Relaxed structures: P-62m TaN(10-11) on I4/mmm TiGa3(112)

2 cells of TaN(10-11) on 2 of TiGa3(112), with [1-210] along [11-1]; the film is strained by −0.9% and −1.8% in the plane and +1.0% along its normal. The learned potential PET-MAD placed the film on the substrate, for up to three pairs of terminations. DFT then relaxed up to 6 Å on each side of the interface, with the rest of the substrate held and the rest of the film rigid, and the same atoms of each slab alone.

The interface (36 Ga, 30 N, 30 Ta and 12 Ti atoms), relaxed in r2SCAN+rVV10:
108
Lattice="5.0985 0 0 0 10.6087 0 0 0 38.4" pbc="T T F"
Ga 2.996 5.298 6.801
Ga 2.996 10.602 6.801
Ga 0.688 1.393 6.93
Ga 0.685 3.911 6.933
Ga 0.688 6.697 6.93
Ga 0.685 9.216 6.933
Ti 3.322 2.646 7.096
Ti 3.322 7.95 7.096
Ti 4.629 5.303 9.121
Ti 4.629 10.607 9.121
Ga 2.115 1.322 9.204
Ga 2.117 3.979 9.205
Ga 2.115 6.627 9.204
Ga 2.117 9.283 9.205
Ga 4.713 2.65 9.254
Ga 4.713 7.954 9.254
Ga 0.96 0 11.463
Ga 3.509 1.326 11.463
Ti 0.96 2.652 11.463
Ga 3.509 3.978 11.463
Ga 0.96 5.304 11.463
Ga 3.509 6.63 11.463
Ti 0.96 7.957 11.463
Ga 3.509 9.283 11.463
Ti 2.337 0.009 13.688
Ga 4.901 1.338 13.724
Ga 4.917 3.978 13.719
Ga 4.914 6.652 13.717
Ga 2.358 7.97 13.672
Ga 4.89 9.291 13.713
Ga 2.372 2.671 13.756
Ti 2.394 5.315 13.781
Ga 3.689 0.063 15.916
Ga 1.374 6.585 15.938
Ti 3.68 8.051 15.92
Ga 1.173 9.307 15.92
Ga 1.181 1.367 15.996
Ga 4.036 5.368 15.993
Ti 3.819 2.7 16.058
Ga 1.27 3.948 16.13
Ga 0.18 7.759 17.863
Ga 2.942 4.144 18.139
Ga 2.526 1.272 18.206
Ti 4.967 10.404 18.168
Ga 2.836 6.816 18.292
Ga 2.426 9.339 18.332
Ga 0.14 2.404 18.689
Ti 0.483 5.298 18.848
N 2.075 4.322 19.937
N 4.788 9.727 20.015
Ta 0.742 7.977 20.433
Ta 3.17 2.61 20.544
Ta 3.193 5.846 20.812
N 0.119 5.91 20.836
Ta 0.704 0.643 20.891
N 2.693 0.628 21.022
Ta 0.62 3.881 21.334
Ta 3.25 9.263 21.277
N 2.257 7.366 21.805
N 4.76 2.066 21.92
N 2.194 2.879 22.415
N 4.787 8.193 22.352
Ta 0.667 6.386 22.889
Ta 3.21 1.076 22.98
Ta 3.203 4.357 23.346
N 0.121 4.371 23.371
Ta 0.664 9.652 23.35
N 2.684 9.652 23.357
Ta 3.223 7.633 23.72
Ta 0.658 2.335 23.779
N 4.774 0.516 24.334
N 2.215 5.839 24.301
N 4.769 6.643 24.828
N 2.213 1.325 24.865
Ta 0.669 4.837 25.394
Ta 3.219 10.123 25.403
N 0.129 2.803 25.808
Ta 3.213 2.805 25.811
Ta 0.664 8.109 25.811
N 2.678 8.108 25.808
Ta 0.661 0.776 26.218
Ta 3.211 6.081 26.218
N 2.223 4.271 26.776
N 4.772 9.575 26.776
N 4.771 5.084 27.305
N 2.222 10.388 27.305
Ta 0.665 3.278 27.871
Ta 3.215 8.582 27.871
Ta 3.217 1.228 28.292
N 0.126 1.255 28.277
Ta 0.668 6.533 28.292
N 2.675 6.559 28.277
Ta 3.215 4.537 28.679
Ta 0.666 9.842 28.679
N 2.228 2.73 29.23
N 4.777 8.034 29.23
N 4.792 3.562 29.769
N 2.243 8.867 29.769
Ta 0.649 1.636 30.342
Ta 3.198 6.941 30.342
Ta 0.653 5.106 30.737
Ta 3.203 10.41 30.737
N 2.642 4.946 30.826
N 0.092 10.251 30.826
Ta 3.187 2.92 31.018
Ta 0.638 8.224 31.018
N 2.263 1.286 31.635
N 4.812 6.591 31.635

The strained slab of P-62m TaN(10-11) alone (30 N and 30 Ta atoms), relaxed in r2SCAN+rVV10:
60
Lattice="5.0985 0 0 0 10.6087 0 0 0 25.6" pbc="T T F"
N 2.261 4.377 6.995
N 4.81 9.681 6.995
Ta 3.196 2.751 7.565
Ta 0.647 8.056 7.565
N 2.66 0.685 7.847
N 0.111 5.99 7.847
Ta 0.664 0.557 7.904
Ta 3.213 5.861 7.904
Ta 0.649 3.984 8.245
Ta 3.198 9.288 8.245
N 4.791 2.084 8.867
N 2.242 7.388 8.867
N 2.228 2.925 9.377
N 4.778 8.229 9.377
Ta 3.227 1.108 9.92
Ta 0.678 6.412 9.92
N 0.146 4.387 10.337
Ta 3.232 4.393 10.341
Ta 0.682 9.697 10.341
N 2.696 9.691 10.337
Ta 0.679 2.371 10.738
Ta 3.228 7.676 10.738
N 4.782 0.564 11.31
N 2.232 5.869 11.31
N 2.23 1.368 11.831
N 4.78 6.672 11.831
Ta 0.682 4.862 12.382
Ta 3.232 10.167 12.382
N 0.143 2.837 12.797
Ta 3.227 2.838 12.799
Ta 0.678 8.143 12.799
N 2.692 8.141 12.797
Ta 0.676 0.81 13.206
Ta 3.225 6.114 13.206
N 2.237 4.304 13.764
N 4.786 9.609 13.764
N 4.786 5.117 14.293
N 2.237 10.422 14.293
Ta 0.68 3.312 14.86
Ta 3.229 8.616 14.86
N 0.14 1.288 15.266
Ta 3.232 1.262 15.281
Ta 0.682 6.566 15.281
N 2.689 6.593 15.266
Ta 3.229 4.571 15.668
Ta 0.68 9.875 15.668
N 2.243 2.763 16.218
N 4.792 8.068 16.218
N 4.806 3.596 16.757
N 2.257 8.9 16.757
Ta 0.663 1.67 17.331
Ta 3.212 6.974 17.331
Ta 0.668 5.139 17.726
Ta 3.217 10.444 17.726
N 2.656 4.98 17.815
N 0.107 10.284 17.815
Ta 3.202 2.953 18.006
Ta 0.652 8.258 18.006
N 2.277 1.32 18.624
N 4.826 6.624 18.624
